Relaxed crystal structures

Re3PdSi4 (R3), relaxed in r2SCAN:
{"group": "R3", "cell": {"a": 6.735, "c": 8.34}, "sites": [["Pd", "3a", 0, 0, 0.137], ["Re", "9b", 0.3417, 0.4216, 0.289], ["Si", "3a", 0, 0, 0.8437], ["Si", "9b", 0.2877, 0.8969, 0.0541]]}

Rh3PdSi4 (R3), no spin, relaxed in r2SCAN:
{"group": "R3", "cell": {"a": 6.636, "c": 8.225}, "sites": [["Pd", "3a", 0, 0, 0.137], ["Rh", "9b", 0.3708, 0.4315, 0.2622], ["Si", "3a", 0, 0, 0.8194], ["Si", "9b", 0.2944, 0.8989, 0.0358]]}

V6PdSi (Pm-3), relaxed in r2SCAN:
{"group": "Pm-3", "cell": {"a": 4.734}, "sites": [["Pd", "1a", 0, 0, 0], ["Si", "1b", 0.5, 0.5, 0.5], ["V", "6f", 0.2547, 0, 0.5]]}

Pd2BeSi (P21), no spin, relaxed in r2SCAN:
{"group": "P2_1", "cell": {"a": 4.656, "b": 4.681, "c": 4.642, "beta": 89.41}, "sites": [["Pd", "2a", 0.1478, 0.147, 0.8931], ["Pd", "2a", 0.3554, 0.8533, 0.398], ["Si", "2a", 0.8319, 0.8437, 0.6123], ["Be", "2a", 0.6476, 0.153, 0.0791]]}

Pd2AlSi (P21), relaxed in r2SCAN:
{"group": "P2_1", "cell": {"a": 4.834, "b": 4.877, "c": 4.783, "beta": 91.37}, "sites": [["Pd", "2a", 0.1482, 0.147, 0.8902], ["Pd", "2a", 0.3429, 0.8486, 0.4042], ["Si", "2a", 0.8382, 0.8405, 0.6052], ["Al", "2a", 0.654, 0.1458, 0.0948]]}

Ta4PdSi (P4/mcc), no spin, relaxed in r2SCAN:
{"group": "P4/mcc", "cell": {"a": 6.29, "c": 5.044}, "sites": [["Pd", "2a", 0, 0, 0.25], ["Si", "2c", 0.5, 0.5, 0.25], ["Ta", "8m", 0.1639, 0.6522, 0]]}

Rh3PdSi4 (R3), relaxed in r2SCAN:
{"group": "R3", "cell": {"a": 6.636, "c": 8.226}, "sites": [["Pd", "3a", 0, 0, 0.137], ["Rh", "9b", 0.3709, 0.4315, 0.2622], ["Si", "3a", 0, 0, 0.8195], ["Si", "9b", 0.2944, 0.8989, 0.0359]]}
